Relaxed structures from a DFT study of these cases:
- a 2-atom Mn cluster on monolayer WS2
- a single Mn adatom on monolayer WS2
- a 3-atom Mn cluster on monolayer WS2
- a 4-atom Mn cluster on monolayer WS2
- a 5-atom Mn cluster on monolayer WS2
- a 6-atom Mn cluster on monolayer WS2

They can include metastable forms and reference structures, such as a clean host or a free molecule. Learned potentials proposed many of the starting structures, and made any amorphous part.

A slab (MnS32W16, net moment 5 μB), relaxed in r2SCAN+rVV10:
49
Lattice="12.6804 0 0 6.3402 10.9816 0 0 0 21.6" pbc="T T F"
S 1.586 0.913 2.003
S 4.756 0.914 2.003
S 7.928 0.91 2
S 11.095 0.914 2.001
S 3.172 3.661 2.002
S 6.344 3.662 1.994
S 9.506 3.661 1.995
S 12.679 3.662 2.003
S 4.758 6.409 1.994
S 7.923 6.405 1.996
S 11.094 6.411 1.994
S 14.265 6.408 2.003
S 6.339 9.147 1.995
S 9.513 9.147 1.994
S 12.688 9.155 2.002
S 15.847 9.156 2
W 6.343 0.001 3.571
W 1.585 2.745 3.562
W 4.761 2.749 3.561
W 7.921 2.747 3.552
W 11.088 2.746 3.56
W 3.176 5.494 3.56
W 6.34 5.49 3.557
W 9.509 5.491 3.556
W 12.674 5.495 3.561
W 4.754 8.232 3.551
W 7.925 8.235 3.556
W 11.094 8.235 3.553
W 14.268 8.238 3.571
W 6.337 10.975 3.56
W 9.511 10.973 3.561
W 15.849 10.98 3.571
S 1.585 0.912 5.119
S 4.747 0.92 5.126
S 11.104 0.92 5.128
S 3.174 3.663 5.12
S 6.34 3.667 5.127
S 9.506 3.666 5.12
S 12.677 3.662 5.118
S 4.76 6.403 5.127
S 7.925 6.405 5.115
S 11.09 6.408 5.124
S 14.266 6.396 5.126
S 6.342 9.145 5.12
S 9.51 9.145 5.124
S 7.927 0.892 5.153
S 12.704 9.165 5.153
S 15.831 9.164 5.154
Mn 14.265 10.072 7.143

A slab (MnS32W16, net moment 5 μB), relaxed in r2SCAN+rVV10:
49
Lattice="12.6804 0 0 6.3402 10.9816 0 0 0 21.6" pbc="T T F"
S 1.589 0.912 1.988
S 4.756 0.912 1.99
S 7.925 0.913 1.993
S 11.095 0.927 2.015
S 3.163 3.652 1.993
S 6.346 3.653 1.992
S 9.527 3.657 2.014
S 12.662 3.658 2.013
S 4.755 6.402 1.995
S 7.928 6.404 1.993
S 11.096 6.403 1.994
S 14.262 6.403 1.996
S 12.678 9.15 1.99
S 6.341 9.16 1.998
S 9.514 9.15 1.99
S 15.85 9.159 2
W 0.017 0.012 3.562
W 9.498 0.007 3.565
W 1.582 2.73 3.551
W 4.756 2.742 3.553
W 7.924 2.735 3.556
W 11.096 2.745 3.595
W 3.166 5.485 3.556
W 6.344 5.485 3.556
W 9.518 5.504 3.566
W 12.672 5.502 3.569
W 4.756 8.235 3.558
W 7.93 8.237 3.554
W 11.096 8.235 3.556
W 14.261 8.237 3.556
W 9.514 10.978 3.554
W 12.678 10.978 3.554
S 1.603 0.912 5.133
S 4.756 0.913 5.116
S 7.91 0.912 5.132
S 3.171 3.654 5.118
S 6.335 3.657 5.121
S 4.755 6.4 5.116
S 7.918 6.415 5.121
S 11.095 6.414 5.138
S 14.273 6.414 5.122
S 6.346 9.149 5.116
S 15.847 9.145 5.118
S 9.513 9.152 5.119
S 12.678 9.152 5.121
S 11.095 0.872 5.157
S 9.498 3.696 5.16
S 12.686 3.697 5.171
Mn 11.098 2.8 6.852

A slab (MnS32W16, net moment 5 μB), relaxed in r2SCAN+rVV10:
49
Lattice="12.6804 0 0 6.3402 10.9816 0 0 0 21.6" pbc="T T F"
S 1.586 0.917 1.991
S 4.755 0.918 1.996
S 7.929 0.923 1.992
S 11.098 0.916 1.991
S 3.173 3.662 1.994
S 6.334 3.676 2.012
S 9.514 3.66 1.991
S 12.683 3.66 1.991
S 4.766 6.393 2.012
S 7.916 6.4 2.014
S 11.09 6.401 2
S 14.268 6.403 1.996
S 9.504 9.149 2
S 6.341 9.155 1.991
S 12.683 9.153 1.995
S 15.86 9.15 1.992
W 0.002 0.004 3.555
W 3.168 0.004 3.557
W 6.343 0.006 3.556
W 9.513 0.002 3.552
W 1.587 2.746 3.555
W 4.741 2.747 3.568
W 11.1 2.745 3.554
W 7.935 2.752 3.553
W 3.164 5.478 3.568
W 6.339 5.49 3.591
W 9.51 5.473 3.564
W 12.682 5.487 3.557
W 4.766 8.242 3.553
W 7.91 8.245 3.563
W 11.097 8.237 3.558
W 14.272 8.236 3.556
S 1.583 0.918 5.121
S 4.753 0.905 5.123
S 7.931 0.915 5.119
S 11.097 0.916 5.116
S 9.521 3.648 5.132
S 3.163 3.656 5.138
S 12.681 3.656 5.121
S 11.101 6.405 5.118
S 14.256 6.409 5.123
S 6.335 9.166 5.132
S 9.512 9.156 5.118
S 12.686 9.154 5.116
S 15.853 9.156 5.119
S 6.314 3.638 5.164
S 4.723 6.394 5.164
S 7.96 6.426 5.153
Mn 6.288 5.46 6.872

A slab (MnS32W16, net moment 5 μB), relaxed in PBEsol:
49
Lattice="12.5852 0 0 6.2926 10.8991 0 0 0 21.4378" pbc="T T F"
S 1.574 0.911 1.965
S 4.72 0.91 1.963
S 7.869 0.913 1.97
S 11.011 0.917 1.981
S 3.14 3.626 1.967
S 6.299 3.625 1.968
S 9.453 3.626 1.983
S 12.57 3.626 1.983
S 4.719 6.354 1.964
S 7.871 6.355 1.958
S 11.013 6.364 1.95
S 14.154 6.355 1.96
S 6.294 9.089 1.961
S 9.442 9.088 1.957
S 12.584 9.088 1.958
S 15.73 9.089 1.964
W 0.012 0.003 3.534
W 3.15 0.001 3.53
W 6.29 0 3.531
W 9.431 0 3.539
W 1.569 2.717 3.538
W 4.719 2.723 3.532
W 7.868 2.721 3.542
W 6.298 5.445 3.528
W 15.726 5.444 3.528
W 9.459 5.463 3.526
W 12.564 5.461 3.527
W 4.72 8.175 3.527
W 7.871 8.176 3.522
W 11.013 8.177 3.526
W 14.154 8.176 3.524
W 11.011 2.719 3.56
S 11.015 0.846 5.141
S 1.583 0.905 5.111
S 4.719 0.907 5.1
S 7.857 0.906 5.112
S 3.148 3.632 5.102
S 6.287 3.635 5.104
S 4.719 6.355 5.09
S 7.869 6.365 5.09
S 11.012 6.367 5.11
S 14.155 6.363 5.092
S 6.299 9.072 5.093
S 9.44 9.083 5.094
S 12.584 9.083 5.096
S 15.727 9.069 5.096
S 9.431 3.666 5.153
S 12.586 3.658 5.161
Mn 11.017 2.744 6.531

A slab (MnS32W16, net moment 5 μB), relaxed in rev-vdW-DF2:
49
Lattice="12.6932 0 0 6.3466 10.9926 0 0 0 21.6218" pbc="T T F"
S 1.589 0.917 1.985
S 4.761 0.917 1.985
S 7.935 0.918 1.99
S 11.106 0.922 2
S 3.169 3.658 1.989
S 6.35 3.658 1.989
S 9.532 3.659 2.003
S 12.681 3.659 2.003
S 4.759 6.409 1.989
S 7.938 6.41 1.983
S 11.107 6.419 1.973
S 14.276 6.411 1.984
S 6.348 9.165 1.985
S 9.522 9.164 1.981
S 12.692 9.164 1.981
S 15.865 9.165 1.987
W 0.012 0.003 3.564
W 3.177 0 3.561
W 6.344 0 3.561
W 9.512 -0.001 3.568
W 1.585 2.739 3.565
W 4.76 2.746 3.563
W 7.932 2.745 3.568
W 11.107 2.743 3.586
W 6.352 5.491 3.561
W 9.541 5.51 3.558
W 12.672 5.509 3.558
W 15.86 5.49 3.561
W 4.76 8.246 3.56
W 7.938 8.246 3.555
W 11.107 8.246 3.558
W 14.276 8.246 3.557
S 1.596 0.914 5.149
S 4.76 0.914 5.138
S 7.925 0.914 5.148
S 3.174 3.662 5.141
S 6.342 3.665 5.143
S 4.76 6.409 5.131
S 7.938 6.418 5.132
S 14.274 6.417 5.133
S 15.862 9.15 5.137
S 6.353 9.153 5.134
S 9.522 9.161 5.135
S 12.691 9.161 5.136
S 11.109 0.866 5.17
S 9.514 3.69 5.185
S 12.692 3.684 5.194
S 11.107 6.423 5.151
Mn 11.118 2.786 6.68

A slab (Mn2S32W16, net moment 10 μB), relaxed in r2SCAN+rVV10:
50
Lattice="12.6804 0 0 6.3402 10.9816 0 0 0 21.6" pbc="T T F"
S 1.58 0.918 1.993
S 4.755 0.915 1.994
S 7.931 0.913 2.003
S 11.101 0.919 2.006
S 3.167 3.658 1.996
S 6.342 3.664 2.003
S 9.52 3.664 2.006
S 12.678 3.658 2.005
S 4.756 6.397 1.987
S 7.93 6.411 2.001
S 11.091 6.406 2.002
S 14.26 6.402 1.993
S 9.518 9.146 1.992
S 12.675 9.148 1.995
S 6.343 9.158 2
S 15.844 9.157 1.987
W 17.419 8.224 3.537
W 9.501 10.972 3.546
W 0.008 0.01 3.561
W 4.751 2.745 3.559
W 7.928 2.746 3.564
W 11.098 2.747 3.574
W 14.262 2.749 3.563
W 6.337 5.499 3.561
W 9.511 5.494 3.568
W 12.678 5.49 3.561
W 15.848 5.49 3.554
W 7.94 8.243 3.556
W 11.098 8.231 3.564
W 14.263 8.233 3.553
W 12.679 10.977 3.558
W 15.854 10.975 3.562
S 1.602 0.918 5.148
S 4.752 0.911 5.113
S 7.923 0.913 5.121
S 11.093 0.916 5.149
S 3.171 3.667 5.121
S 6.339 3.662 5.12
S 9.506 3.662 5.136
S 12.685 3.668 5.132
S 4.748 6.409 5.12
S 7.926 6.413 5.14
S 11.099 6.404 5.132
S 14.265 6.407 5.118
S 12.687 9.149 5.121
S 15.849 9.14 5.119
S 9.518 9.159 5.143
S 6.325 9.14 5.156
Mn 6.484 10.881 6.924
Mn 7.829 8.606 7.101

A slab (Mn2S32W16, net moment 10 μB), relaxed in r2SCAN+rVV10:
50
Lattice="12.6804 0 0 6.3402 10.9816 0 0 0 21.6" pbc="T T F"
S 1.583 0.921 2.002
S 4.761 0.913 1.996
S 7.929 0.914 2.003
S 11.09 0.919 2.007
S 3.167 3.656 1.988
S 6.345 3.659 1.993
S 9.517 3.656 2.003
S 12.677 3.662 2.007
S 4.763 6.411 1.99
S 7.929 6.405 1.996
S 11.095 6.399 1.99
S 14.266 6.405 2
S 6.338 9.15 2.005
S 9.507 9.154 1.993
S 12.686 9.162 1.986
S 15.845 9.153 2.003
W 3.187 5.48 3.542
W 11.106 8.236 3.537
W 3.172 0.003 3.558
W 6.342 0.004 3.564
W 9.507 0.001 3.569
W 12.678 0.002 3.565
W 4.756 2.747 3.553
W 7.923 2.747 3.561
W 11.094 2.744 3.573
W 1.59 2.751 3.564
W 6.343 5.488 3.556
W 9.507 5.486 3.562
W 12.671 5.497 3.557
W 7.928 8.232 3.561
W 14.244 8.243 3.553
W 17.429 8.229 3.562
S 1.59 0.913 5.124
S 4.752 0.922 5.121
S 7.923 0.922 5.129
S 11.097 0.91 5.135
S 3.18 3.661 5.123
S 6.339 3.659 5.12
S 9.505 3.663 5.131
S 12.682 3.663 5.145
S 4.76 6.398 5.121
S 7.923 6.403 5.123
S 11.084 6.42 5.145
S 6.341 9.148 5.122
S 15.841 9.147 5.14
S 9.52 9.151 5.11
S 12.663 9.152 5.141
S 14.283 6.393 5.162
Mn 12.668 5.687 6.949
Mn 14.004 7.97 7.088

A slab (Mn2S32W16, net moment 10 μB), relaxed in r2SCAN+rVV10:
50
Lattice="12.6804 0 0 6.3402 10.9816 0 0 0 21.6" pbc="T T F"
S 1.582 0.92 1.993
S 4.754 0.914 1.993
S 7.929 0.914 2.002
S 11.104 0.917 2.006
S 3.164 3.658 1.996
S 6.342 3.664 2.001
S 9.517 3.663 2.004
S 12.677 3.657 2.004
S 4.755 6.395 1.984
S 7.932 6.413 2.003
S 11.091 6.405 2.002
S 14.261 6.402 1.989
S 9.516 9.146 1.991
S 12.674 9.148 1.995
S 6.343 9.155 1.995
S 15.842 9.158 1.984
W 17.416 8.224 3.533
W 9.501 10.974 3.547
W 0.016 0.005 3.56
W 4.751 2.746 3.559
W 7.929 2.747 3.564
W 11.095 2.747 3.572
W 14.263 2.751 3.565
W 6.336 5.499 3.559
W 9.512 5.49 3.57
W 12.683 5.493 3.56
W 15.846 5.492 3.553
W 11.098 8.231 3.565
W 14.264 8.232 3.552
W 7.939 8.251 3.557
W 12.679 10.978 3.559
W 15.856 10.974 3.561
S 4.752 0.913 5.114
S 7.924 0.913 5.122
S 11.099 0.913 5.148
S 3.172 3.667 5.122
S 6.338 3.662 5.122
S 9.506 3.66 5.138
S 12.683 3.669 5.132
S 4.746 6.409 5.119
S 7.925 6.412 5.143
S 11.101 6.403 5.132
S 14.266 6.407 5.12
S 12.688 9.149 5.122
S 15.848 9.141 5.119
S 1.602 0.922 5.152
S 6.312 9.136 5.16
S 9.523 9.162 5.151
Mn 7.862 8.504 7.019
Mn 6.525 10.821 6.989

A slab (Mn2S32W16, net moment 10 μB), relaxed in r2SCAN+rVV10:
50
Lattice="12.6804 0 0 6.3402 10.9816 0 0 0 21.6" pbc="T T F"
S 1.578 0.923 1.985
S 4.756 0.916 1.995
S 7.929 0.907 1.989
S 11.09 0.913 1.994
S 3.178 3.661 2.004
S 6.335 3.669 1.99
S 9.512 3.66 1.992
S 12.685 3.659 2.003
S 4.752 6.404 2.003
S 7.919 6.403 1.995
S 11.097 6.411 2.002
S 14.271 6.41 2.005
S 6.335 9.148 1.989
S 9.512 9.141 1.985
S 15.846 9.147 2.003
S 12.686 9.157 2.006
W 7.915 2.741 3.542
W 9.49 10.971 3.536
W 6.352 0.012 3.558
W 1.591 2.739 3.564
W 11.094 2.742 3.56
W 4.772 2.751 3.558
W 3.171 5.492 3.57
W 6.337 5.495 3.565
W 9.507 5.491 3.558
W 12.683 5.493 3.565
W 4.758 8.238 3.562
W 7.921 8.237 3.553
W 11.092 8.244 3.563
W 14.268 8.236 3.573
W 6.339 10.978 3.551
W 15.854 10.975 3.563
S 1.581 0.904 5.121
S 7.941 0.928 5.147
S 11.102 0.911 5.122
S 3.177 3.659 5.146
S 6.358 3.665 5.15
S 9.504 3.658 5.113
S 12.678 3.659 5.124
S 4.756 6.412 5.132
S 7.927 6.412 5.122
S 11.092 6.405 5.123
S 14.263 6.402 5.138
S 6.342 9.153 5.122
S 9.5 9.153 5.121
S 12.681 9.158 5.148
S 15.858 9.151 5.133
S 4.729 0.901 5.159
Mn 6.298 0.246 6.994
Mn 4.96 2.556 7.017

A slab (Mn2S32W16, net moment 10 μB), relaxed in r2SCAN+rVV10:
50
Lattice="12.6804 0 0 6.3402 10.9816 0 0 0 21.6" pbc="T T F"
S 1.586 0.914 1.995
S 4.761 0.915 2.006
S 7.919 0.915 2.005
S 11.094 0.914 1.994
S 3.174 3.657 2.003
S 6.34 3.659 1.999
S 9.508 3.657 2.002
S 12.681 3.66 1.998
S 4.751 6.411 1.986
S 7.929 6.411 1.985
S 11.093 6.406 2.002
S 14.268 6.406 2.002
S 6.34 9.152 1.992
S 9.51 9.154 1.995
S 12.681 9.155 2.005
S 15.85 9.154 1.995
W 6.34 5.508 3.539
W 0 -0.001 3.556
W 6.341 0.001 3.578
W 9.514 -0.001 3.555
W 1.584 2.743 3.561
W 4.758 2.742 3.57
W 7.922 2.741 3.568
W 11.097 2.743 3.561
W 3.179 5.492 3.562
W 9.502 5.491 3.561
W 12.681 5.489 3.563
W 4.756 8.236 3.556
W 7.925 8.236 3.555
W 11.092 8.239 3.563
W 14.269 8.239 3.564
W 9.506 10.98 3.555
S 1.58 0.912 5.123
S 11.1 0.912 5.123
S 3.166 3.661 5.131
S 6.341 3.664 5.144
S 9.514 3.661 5.13
S 12.68 3.659 5.126
S 4.763 6.409 5.122
S 7.918 6.41 5.122
S 11.091 6.405 5.122
S 14.27 6.405 5.122
S 9.504 9.15 5.124
S 12.68 9.141 5.133
S 6.341 9.151 5.117
S 15.857 9.15 5.124
S 4.76 0.913 5.153
S 7.92 0.914 5.154
Mn 6.331 2.095 6.965
Mn 6.217 3.298 9.309

A slab (Mn2S32W16, net moment 2 μB), relaxed in r2SCAN+rVV10:
50
Lattice="12.6804 0 0 6.3402 10.9816 0 0 0 21.6" pbc="T T F"
S 1.585 0.926 1.904
S 4.782 0.938 1.911
S 7.925 0.916 1.948
S 11.068 0.938 1.911
S 7.925 6.388 1.949
S 6.332 9.122 1.897
S 9.518 9.122 1.898
S 3.151 3.645 1.992
S 12.7 3.645 1.992
S 6.336 3.659 1.956
S 9.514 3.659 1.956
S 4.745 6.402 1.962
S 11.106 6.402 1.962
S 14.265 6.401 1.968
S 12.683 9.146 1.955
S 15.848 9.145 1.955
W 6.343 10.971 3.421
W 9.507 10.971 3.421
W 6.336 0.002 3.505
W 9.515 0.001 3.505
W 1.585 2.666 3.549
W 4.76 2.729 3.518
W 7.925 2.743 3.515
W 11.09 2.729 3.518
W 6.337 5.489 3.519
W 9.513 5.489 3.519
W 12.687 5.5 3.533
W 15.844 5.5 3.533
W 4.764 8.245 3.51
W 7.925 8.244 3.476
W 11.087 8.244 3.51
W 14.265 8.237 3.526
S 4.704 0.894 5.048
S 11.147 0.894 5.048
S 7.926 0.91 5.073
S 3.19 3.65 5.091
S 6.346 3.655 5.079
S 9.505 3.655 5.079
S 12.661 3.65 5.09
S 4.766 6.421 5.084
S 7.925 6.424 5.063
S 11.085 6.422 5.084
S 14.266 6.415 5.1
S 6.386 9.209 5.053
S 9.464 9.209 5.053
S 12.671 9.161 5.075
S 15.86 9.161 5.075
Mn 1.585 0.478 5.508
Mn 14.264 2.912 6.737
S 1.585 0.968 7.709

A slab (Mn2S32W16, net moment 6 μB), relaxed in PBEsol:
50
Lattice="12.5852 0 0 6.2926 10.8991 0 0 0 21.4378" pbc="T T F"
S 1.553 0.926 1.941
S 9.452 3.64 1.946
S 6.283 9.077 1.95
S 9.443 9.056 1.941
S 4.715 0.906 1.967
S 7.867 0.906 1.963
S 11.002 0.911 1.953
S 3.161 3.632 1.991
S 6.291 3.635 1.962
S 12.602 3.643 1.969
S 7.862 6.349 1.953
S 4.713 6.36 1.968
S 11.03 6.367 1.969
S 14.171 6.365 1.981
S 12.592 9.095 1.991
S 15.729 9.077 1.969
W 6.292 0.025 3.525
W 1.579 2.714 3.538
W 4.741 2.712 3.525
W 7.873 2.73 3.508
W 11.018 2.728 3.521
W 3.162 5.458 3.548
W 6.282 5.457 3.529
W 9.445 5.453 3.52
W 12.596 5.456 3.542
W 4.722 8.176 3.537
W 7.86 8.169 3.514
W 11.006 8.184 3.538
W 14.173 8.182 3.55
W 9.397 10.875 3.501
W 15.733 10.888 3.531
W 18.87 10.897 3.514
S 1.553 0.895 5.09
S 11.017 0.91 5.087
S 7.909 0.956 5.143
S 6.356 3.647 5.146
S 9.451 3.641 5.079
S 12.586 3.63 5.098
S 4.73 6.364 5.114
S 7.869 6.36 5.085
S 11.009 6.359 5.097
S 14.165 6.36 5.116
S 6.298 9.086 5.089
S 9.417 9.072 5.089
S 15.742 9.089 5.114
S 4.543 0.805 5.194
S 3.155 3.629 5.154
S 12.587 9.091 5.151
Mn 6.2 0.192 6.31
Mn 4.838 2.548 6.296

A slab (Mn2S32W16, net moment 10 μB), relaxed in rev-vdW-DF2:
50
Lattice="12.6932 0 0 6.3466 10.9926 0 0 0 21.6218" pbc="T T F"
S 1.578 0.923 1.976
S 4.761 0.917 1.982
S 7.939 0.907 1.976
S 11.102 0.912 1.985
S 3.179 3.669 1.993
S 6.342 3.673 1.976
S 9.521 3.665 1.982
S 12.699 3.667 1.994
S 4.752 6.41 1.996
S 7.928 6.41 1.985
S 11.111 6.416 1.995
S 14.288 6.417 2.006
S 9.522 9.15 1.977
S 6.341 9.157 1.981
S 12.7 9.163 1.992
S 15.861 9.155 1.996
W 7.92 2.741 3.541
W 9.5 10.982 3.539
W 6.363 0.004 3.558
W 1.594 2.745 3.567
W 11.106 2.744 3.56
W 4.772 2.76 3.558
W 3.179 5.492 3.582
W 6.342 5.501 3.566
W 9.516 5.498 3.561
W 12.695 5.498 3.574
W 4.763 8.246 3.566
W 7.928 8.243 3.557
W 11.108 8.253 3.567
W 14.279 8.252 3.582
W 15.869 10.986 3.566
W 19.036 10.989 3.557
S 1.582 0.907 5.136
S 4.734 0.901 5.147
S 11.111 0.915 5.138
S 9.514 3.661 5.126
S 12.691 3.66 5.142
S 7.934 6.417 5.138
S 11.102 6.413 5.142
S 6.349 9.162 5.139
S 9.51 9.161 5.136
S 7.943 0.929 5.163
S 3.183 3.656 5.172
S 6.362 3.666 5.163
S 4.766 6.418 5.153
S 14.278 6.411 5.157
S 12.691 9.172 5.173
S 15.875 9.163 5.153
Mn 6.314 0.308 6.969
Mn 5.025 2.549 6.985

A slab (Mn2S32W16, net moment 2 μB), relaxed in PBEsol:
50
Lattice="12.5852 0 0 6.2926 10.8991 0 0 0 21.4378" pbc="T T F"
S 1.577 0.922 1.939
S 11.008 0.922 1.939
S 4.71 6.349 1.94
S 7.875 6.349 1.939
S 6.292 9.081 1.92
S 9.452 9.079 1.94
S 15.72 9.079 1.939
S 4.743 0.922 2.017
S 7.842 0.922 2.018
S 3.179 3.614 1.992
S 6.293 3.606 2.017
S 9.407 3.613 1.992
S 12.585 3.631 1.959
S 11.011 6.36 1.959
S 14.16 6.358 1.958
S 12.584 9.12 1.992
W 1.571 2.722 3.528
W 11.014 2.722 3.529
W 12.585 5.45 3.524
W 3.148 5.453 3.527
W 6.293 5.477 3.507
W 9.438 5.453 3.526
W 4.721 8.175 3.495
W 7.864 8.175 3.494
W 11.008 8.174 3.529
W 14.162 8.174 3.526
W 6.293 10.897 3.492
W 9.415 10.885 3.508
W 15.755 10.885 3.508
W 6.293 0.01 3.601
W 4.728 2.72 3.6
W 7.857 2.72 3.601
S 1.549 0.895 5.079
S 11.036 0.894 5.079
S 3.126 3.645 5.117
S 9.46 3.647 5.117
S 12.585 3.635 5.093
S 4.719 6.384 5.08
S 7.867 6.384 5.079
S 11.013 6.356 5.092
S 14.157 6.358 5.092
S 6.293 9.084 5.059
S 9.415 9.069 5.08
S 12.587 9.058 5.117
S 15.753 9.069 5.079
S 4.602 0.84 5.198
S 7.984 0.84 5.199
S 6.293 3.769 5.198
Mn 6.293 1.817 6.095
Mn 6.287 1.821 8.324

A slab (Mn2S32W16, net moment 10 μB), relaxed in rev-vdW-DF2:
50
Lattice="12.6932 0 0 6.3466 10.9926 0 0 0 21.6218" pbc="T T F"
S 1.587 0.914 1.985
S 4.767 0.916 1.992
S 7.926 0.916 1.99
S 11.105 0.913 1.986
S 3.175 3.661 1.992
S 6.346 3.66 1.99
S 9.519 3.661 1.991
S 12.694 3.663 1.99
S 4.757 6.417 1.979
S 7.936 6.416 1.979
S 11.105 6.413 1.993
S 14.281 6.413 1.993
S 6.346 9.161 1.986
S 9.519 9.163 1.986
S 12.694 9.163 1.995
S 15.867 9.164 1.987
W 6.346 5.51 3.546
W 3.172 0 3.557
W 6.348 0.003 3.579
W 9.52 0.001 3.557
W 1.586 2.744 3.565
W 4.761 2.742 3.571
W 7.933 2.742 3.57
W 11.107 2.744 3.564
W 3.181 5.497 3.565
W 9.512 5.497 3.564
W 12.693 5.495 3.567
W 4.76 8.244 3.561
W 7.933 8.244 3.56
W 11.102 8.248 3.567
W 14.284 8.248 3.567
W 6.347 10.991 3.561
S 1.584 0.913 5.141
S 11.109 0.913 5.141
S 3.168 3.666 5.146
S 9.525 3.665 5.145
S 12.693 3.661 5.14
S 4.765 6.415 5.14
S 7.928 6.416 5.139
S 11.102 6.412 5.138
S 14.284 6.412 5.139
S 6.347 9.16 5.134
S 9.514 9.161 5.141
S 12.693 9.152 5.148
S 15.873 9.162 5.141
S 4.773 0.919 5.172
S 7.919 0.922 5.174
S 6.348 3.659 5.152
Mn 6.329 2.067 6.989
Mn 6.194 3.194 9.291

A slab (Mn3S32W16, net moment 15 μB), relaxed in r2SCAN+rVV10:
51
Lattice="12.6804 0 0 6.3402 10.9816 0 0 0 21.6" pbc="T T F"
S 1.585 0.921 2.007
S 4.759 0.917 2.003
S 7.925 0.914 1.999
S 11.091 0.917 2.003
S 3.173 3.649 1.983
S 12.678 3.649 1.983
S 6.339 3.661 1.999
S 9.511 3.661 1.999
S 4.767 6.409 1.983
S 7.925 6.401 2.003
S 11.084 6.409 1.983
S 14.265 6.405 1.992
S 6.336 9.149 2.007
S 9.515 9.149 2.007
S 12.672 9.16 1.983
S 15.859 9.16 1.983
W 3.197 5.475 3.533
W 12.654 5.475 3.532
W 14.266 8.267 3.532
W 3.175 0.003 3.567
W 6.344 0.001 3.564
W 9.507 0.001 3.564
W 12.675 0.003 3.566
W 4.758 2.748 3.564
W 7.925 2.745 3.561
W 11.093 2.748 3.564
W 14.265 2.768 3.557
W 6.339 5.487 3.564
W 9.512 5.487 3.564
W 7.925 8.23 3.566
W 11.115 8.225 3.557
W 17.416 8.225 3.557
S 1.585 0.922 5.122
S 4.758 0.916 5.129
S 7.925 0.92 5.131
S 11.093 0.916 5.129
S 3.174 3.669 5.144
S 6.345 3.658 5.131
S 9.506 3.658 5.131
S 12.676 3.669 5.144
S 4.75 6.398 5.144
S 7.925 6.403 5.129
S 11.101 6.398 5.145
S 6.334 9.148 5.122
S 9.516 9.148 5.122
S 12.69 9.151 5.144
S 15.841 9.15 5.144
S 14.265 6.405 5.156
Mn 12.857 5.593 7.025
Mn 15.671 5.593 7.029
Mn 14.265 8.031 7.025

A slab (Mn3S32W16, net moment 15 μB), relaxed in r2SCAN+rVV10:
51
Lattice="12.6804 0 0 6.3402 10.9816 0 0 0 21.6" pbc="T T F"
S 1.577 0.923 1.984
S 4.764 0.922 1.984
S 7.919 0.911 2.007
S 11.1 0.911 2.006
S 3.17 3.661 1.999
S 6.337 3.662 2.003
S 9.509 3.666 2.006
S 12.684 3.662 2.001
S 4.755 6.406 1.999
S 7.923 6.394 1.983
S 11.098 6.394 1.984
S 14.265 6.406 1.999
S 15.85 9.147 2.003
S 6.329 9.155 1.983
S 9.51 9.151 1.99
S 12.691 9.155 1.984
W 3.171 0.029 3.533
W 7.9 8.222 3.532
W 11.121 8.222 3.533
W 1.589 2.747 3.563
W 4.752 2.746 3.564
W 7.921 2.748 3.566
W 11.1 2.748 3.565
W 3.171 5.491 3.562
W 6.338 5.494 3.563
W 9.51 5.513 3.558
W 12.684 5.493 3.563
W 4.757 8.233 3.563
W 14.265 8.233 3.564
W 6.359 10.97 3.558
W 12.662 10.971 3.56
W 15.851 10.976 3.566
S 1.595 0.916 5.143
S 4.744 0.915 5.144
S 7.92 0.912 5.124
S 11.101 0.912 5.123
S 3.17 3.665 5.132
S 6.338 3.662 5.129
S 9.511 3.667 5.123
S 12.682 3.662 5.128
S 4.752 6.404 5.131
S 7.92 6.415 5.143
S 11.101 6.414 5.143
S 14.27 6.404 5.131
S 6.346 9.142 5.143
S 12.675 9.142 5.144
S 15.851 9.149 5.129
S 9.509 9.15 5.159
Mn 8.106 8.341 7.049
Mn 10.918 8.34 7.043
Mn 9.511 10.778 7.041

A slab (Mn3S32W16, net moment 7 μB), relaxed in r2SCAN+rVV10:
51
Lattice="12.6804 0 0 6.3402 10.9816 0 0 0 21.6" pbc="T T F"
S 1.577 0.911 1.996
S 4.76 0.913 1.995
S 7.946 0.891 2.024
S 11.076 0.895 2.028
S 3.175 3.657 1.991
S 6.345 3.655 1.986
S 9.508 3.677 1.975
S 12.682 3.656 1.975
S 4.757 6.417 1.996
S 7.922 6.415 1.986
S 11.086 6.412 1.982
S 14.265 6.413 1.987
S 6.336 9.155 2.003
S 9.504 9.155 1.991
S 12.674 9.152 1.986
S 15.851 9.163 2.023
W 7.951 2.758 3.534
W 11.084 2.767 3.531
W 6.345 5.491 3.549
W 9.503 5.504 3.55
W 12.673 5.49 3.54
W 3.17 0.001 3.556
W 1.584 2.745 3.553
W 4.761 2.742 3.558
W 3.169 5.49 3.552
W 4.77 8.241 3.571
W 7.924 8.239 3.56
W 11.09 8.238 3.552
W 14.237 8.241 3.554
W 6.351 10.973 3.576
W 12.669 10.959 3.562
W 15.85 10.965 3.607
S 1.599 0.922 5.127
S 4.749 0.913 5.122
S 3.17 3.661 5.114
S 6.357 3.66 5.11
S 9.521 3.676 5.13
S 12.675 3.667 5.105
S 4.76 6.39 5.116
S 7.923 6.409 5.119
S 11.094 6.409 5.11
S 14.252 6.394 5.106
S 6.352 9.147 5.143
S 12.663 9.141 5.134
S 9.511 9.151 5.12
S 7.87 0.939 5.217
S 11.186 0.985 5.214
S 15.836 9.053 5.18
Mn 9.519 0.011 6.417
Mn 8.65 2.364 7.224
Mn 11.123 1.546 7.72
